Relaxed surfaces of SrHfB2O6 (R-3c)

Miller indices refer to the conventional cell with roughly a = 5.0 Å, c = 33.2 Å. A slab's termination, or an adsorbate's site, needn't be the most stable one. Unless it was free, the lattice is the bulk crystal's, which may come from another functional.

A (10-14) slab (12 B, 6 Hf, 36 O and 6 Sr atoms), relaxed in r2SCAN+rVV10:
60
Lattice="5.0095 0 0 0 12.4996 0 0 0 26.773" pbc="T T F"
O 3.8 0.058 8.149
O 1.21 6.307 8.149
B 0.131 0.142 8.352
O 4.024 5.294 8.443
B 4.879 6.392 8.352
O 0.986 11.544 8.443
O 0.773 1.322 8.703
O 4.236 7.572 8.703
Hf 2.364 0.194 9.526
Hf 2.645 6.444 9.526
Sr 5.002 3.402 9.685
Sr 0.008 9.652 9.685
O 2.961 2.047 10.277
O 2.049 8.297 10.277
O 1.222 5.425 10.743
O 3.788 11.674 10.743
O 3.884 5.824 11.151
O 1.126 12.074 11.151
B 2.53 2.57 11.483
B 0.198 5.98 11.483
B 2.48 8.819 11.483
B 4.812 12.23 11.483
O 1.194 2.588 11.755
O 3.815 8.838 11.755
O 3.442 3.12 12.346
O 1.567 9.369 12.346
O 4.48 0.391 12.646
O 0.529 6.64 12.646
Hf 0 2.234 13.386
Sr 2.644 5.359 13.386
Hf 0 8.484 13.386
Sr 2.365 11.609 13.386
O 0.529 4.078 14.127
O 4.48 10.328 14.127
O 1.567 1.349 14.427
O 3.442 7.599 14.427
O 3.815 1.88 15.018
O 1.194 8.13 15.018
B 2.48 1.899 15.29
B 0.198 4.739 15.29
B 2.53 8.149 15.29
B 4.812 10.988 15.29
O 3.884 4.894 15.622
O 1.126 11.144 15.622
O 1.222 5.294 16.03
O 3.788 11.544 16.03
O 2.049 2.422 16.496
O 2.961 8.672 16.496
Sr 0.008 1.066 17.088
Sr 5.002 7.316 17.088
Hf 2.645 4.274 17.247
Hf 2.364 10.524 17.247
O 4.236 3.146 18.07
O 0.773 9.396 18.07
O 4.024 5.424 18.33
O 0.986 11.674 18.33
B 4.879 4.326 18.421
B 0.131 10.576 18.421
O 1.21 4.411 18.624
O 3.8 10.661 18.624

A (01-18) slab (16 B, 8 Hf, 48 O and 8 Sr atoms), relaxed in r2SCAN+rVV10:
80
Lattice="5.0095 0 0 0 16.0194 0 0 0 26.4124" pbc="T T F"
O 2.264 3.114 8.036
O 1.381 6.764 8.038
O 2.746 11.124 8.036
O 3.628 14.774 8.038
B 2.639 1.943 8.524
O 3.702 6.276 8.543
B 2.37 9.953 8.524
O 1.307 14.286 8.543
O 4.008 1.586 8.588
Sr 4.979 3.954 8.622
O 1.001 9.596 8.588
Sr 0.031 11.964 8.622
B 2.348 6.134 8.767
B 2.661 14.143 8.767
Hf 4.938 7.9 8.879
Hf 0.071 15.91 8.879
O 1.748 1.025 9.134
O 3.262 9.035 9.134
O 1.925 5.315 9.8
O 3.085 13.325 9.8
O 0.407 7.723 10.792
O 4.603 15.733 10.792
O 4.067 3.705 11.046
O 0.943 11.714 11.046
O 1.299 3.151 11.634
O 3.71 11.161 11.634
Sr 2.491 0.92 11.652
Hf 2.46 4.862 11.687
B 4.956 6.732 11.666
Sr 2.519 8.93 11.652
Hf 2.549 12.871 11.687
B 0.054 14.742 11.666
B 4.956 2.993 11.822
O 3.608 6.599 11.798
B 0.054 11.003 11.822
O 1.402 14.609 11.798
O 0.835 5.99 12.381
O 4.175 14 12.381
O 4.501 2.065 12.72
O 0.508 10.075 12.72
O 3.013 4.555 13.692
O 1.996 12.564 13.692
O 1.67 0.63 14.031
O 3.339 8.64 14.031
O 3.906 0.021 14.615
B 2.558 3.627 14.591
O 1.103 8.031 14.615
B 2.451 11.637 14.591
Hf 0.045 1.758 14.725
B 2.451 7.897 14.746
Hf 4.965 9.768 14.725
B 2.559 15.907 14.746
O 1.205 3.469 14.778
Sr 0.014 5.7 14.76
O 3.804 11.479 14.778
Sr 4.996 13.709 14.76
O 3.448 2.916 15.366
O 1.562 10.925 15.366
O 2.912 6.907 15.62
O 2.098 14.916 15.62
O 0.58 1.305 16.613
O 4.43 9.315 16.613
O 0.757 5.595 17.279
O 4.252 13.605 17.279
Hf 2.433 6.729 17.533
Hf 2.576 14.739 17.533
B 0.156 0.486 17.645
B 4.853 8.496 17.645
Sr 2.536 2.666 17.791
O 3.506 5.034 17.825
Sr 2.474 10.676 17.791
O 1.504 13.043 17.825
O 3.812 0.344 17.869
B 4.875 4.677 17.888
O 1.198 8.354 17.869
B 0.135 12.686 17.888
O 0.241 3.506 18.377
O 3.886 7.865 18.374
O 4.769 11.516 18.377
O 1.123 15.875 18.374

A (01-12) slab (12 B, 6 Hf, 36 O and 6 Sr atoms), relaxed in r2SCAN+rVV10:
60
Lattice="5.0095 0 0 0 11.4518 0 0 0 28.4703" pbc="T T F"
O 0.033 8.226 7.941
Sr 2.444 8.745 8.197
O 1.51 11.003 8.33
O 3.69 0.492 8.793
B 4.883 7.199 8.78
O 3.626 6.603 8.92
B 2.349 0.427 9.001
O 0.91 6.752 9.621
Hf 0.114 11.133 9.896
O 1.697 1.061 10.045
Hf 2.458 5.538 10.156
O 3.802 4.029 10.282
O 3.712 9.557 10.29
O 1.151 4.111 10.791
O 1.366 9.627 10.766
B 4.852 3.96 11.145
B 2.669 9.566 11.18
O 4.511 0.549 11.689
O 3.002 6.457 11.822
Sr 2.485 2.221 12.015
Sr 0.073 8.039 12.169
O 4.559 3.676 12.473
O 2.954 9.344 12.508
B 4.986 0.336 12.962
B 2.515 6.128 13.094
O 1.326 0.259 13.2
O 1.163 6.041 13.246
O 4.1 0.238 14.017
O 3.395 5.952 14.111
Hf 0 4.63 14.235
Hf 2.505 10.356 14.235
O 1.614 3.308 14.359
O 0.909 9.022 14.454
O 3.846 3.22 15.224
O 3.684 9.002 15.27
B 2.495 3.133 15.376
B 0.023 8.924 15.509
O 0.45 5.584 15.997
O 2.056 11.369 15.962
Sr 4.937 1.222 16.301
Sr 2.524 7.04 16.455
O 2.007 2.803 16.648
O 0.499 8.711 16.782
B 0.158 5.301 17.325
B 2.341 11.146 17.29
O 3.858 5.149 17.679
O 3.643 11.086 17.704
O 1.207 5.231 18.188
O 1.298 11.155 18.18
Hf 2.552 3.722 18.314
O 3.312 8.199 18.425
Hf 4.895 9.579 18.574
O 4.1 2.508 18.849
B 2.661 8.833 19.469
O 1.383 2.658 19.55
B 0.126 2.061 19.69
O 1.32 8.769 19.678
O 3.5 9.709 20.14
Sr 2.565 0.516 20.274
O 4.976 1.034 20.53

A (10-14) slab (20 B, 10 Hf, 60 O and 10 Sr atoms), relaxed in r2SCAN+rVV10 with the first 36 atoms held:
100
Lattice="5.0095 0 0 0 12.4996 0 0 0 34.4647" pbc="T T F"
O 0.469 4.066 14.237
O 4.541 10.315 14.237
O 1.621 1.327 14.306
O 3.388 7.577 14.306
O 3.857 1.703 15.025
O 1.153 7.953 15.025
B 2.505 1.834 15.227
B 2.505 8.083 15.227
B 0 4.643 15.392
B 0 10.893 15.392
O 3.658 4.774 15.594
O 1.352 11.024 15.594
O 0.883 5.149 16.313
O 4.126 11.399 16.313
O 2.036 2.411 16.382
O 2.973 8.661 16.382
Sr 0 1.117 17.232
Hf 2.505 4.242 17.232
Sr 0 7.367 17.232
Hf 2.505 10.492 17.232
O 2.973 6.073 18.083
O 2.036 12.323 18.083
O 4.126 3.335 18.152
O 0.883 9.585 18.152
O 1.352 3.71 18.871
O 3.658 9.96 18.871
B 0 3.841 19.073
B 0 10.091 19.073
B 2.505 0.401 19.238
B 2.505 6.651 19.238
O 3.857 0.532 19.439
O 1.153 6.781 19.439
O 1.621 0.907 20.159
O 4.541 4.419 20.227
O 3.388 7.157 20.159
O 0.469 10.668 20.227
O 3.799 0.131 8.109
O 1.211 6.381 8.109
B 0.129 0.196 8.324
B 4.88 6.446 8.324
O 4.034 5.343 8.409
O 0.976 11.593 8.409
O 0.777 1.37 8.692
O 4.233 7.619 8.692
Hf 2.368 0.233 9.492
Hf 2.642 6.483 9.492
Sr 4.969 3.435 9.683
Sr 0.04 9.685 9.683
O 2.936 2.072 10.294
O 2.074 8.322 10.294
O 1.2 5.457 10.687
O 3.81 11.706 10.687
O 3.859 5.824 11.116
O 1.15 12.073 11.116
B 0.174 6.001 11.436
B 4.835 12.251 11.436
B 2.513 2.6 11.5
B 2.497 8.85 11.5
O 1.178 2.679 11.769
O 3.832 8.928 11.769
O 3.437 3.118 12.371
O 1.573 9.368 12.371
O 4.5 0.403 12.595
O 0.51 6.653 12.595
Sr 2.566 5.344 13.318
Sr 2.443 11.594 13.318
Hf 0.002 2.226 13.404
Hf 5.008 8.475 13.404
Hf 0.002 0.009 21.06
Sr 2.443 3.14 21.147
Hf 5.008 6.259 21.06
Sr 2.566 9.39 21.147
O 4.5 1.831 21.87
O 0.51 8.081 21.87
O 1.573 5.366 22.093
O 3.437 11.616 22.093
O 3.832 5.806 22.696
O 1.178 12.055 22.696
B 4.835 2.483 23.029
B 2.497 5.884 22.965
B 0.174 8.733 23.029
B 2.513 12.134 22.965
O 1.15 2.661 23.348
O 3.859 8.91 23.348
O 3.81 3.028 23.778
O 1.2 9.277 23.778
O 2.936 0.163 24.171
O 2.074 6.412 24.171
Sr 0.04 5.049 24.781
Sr 4.969 11.299 24.781
Hf 2.368 2.001 24.973
Hf 2.642 8.251 24.973
O 0.777 0.865 25.773
O 4.233 7.115 25.773
B 0.129 2.038 26.14
O 0.976 3.141 26.056
B 4.88 8.288 26.14
O 4.034 9.391 26.056
O 3.799 2.103 26.356
O 1.211 8.353 26.356
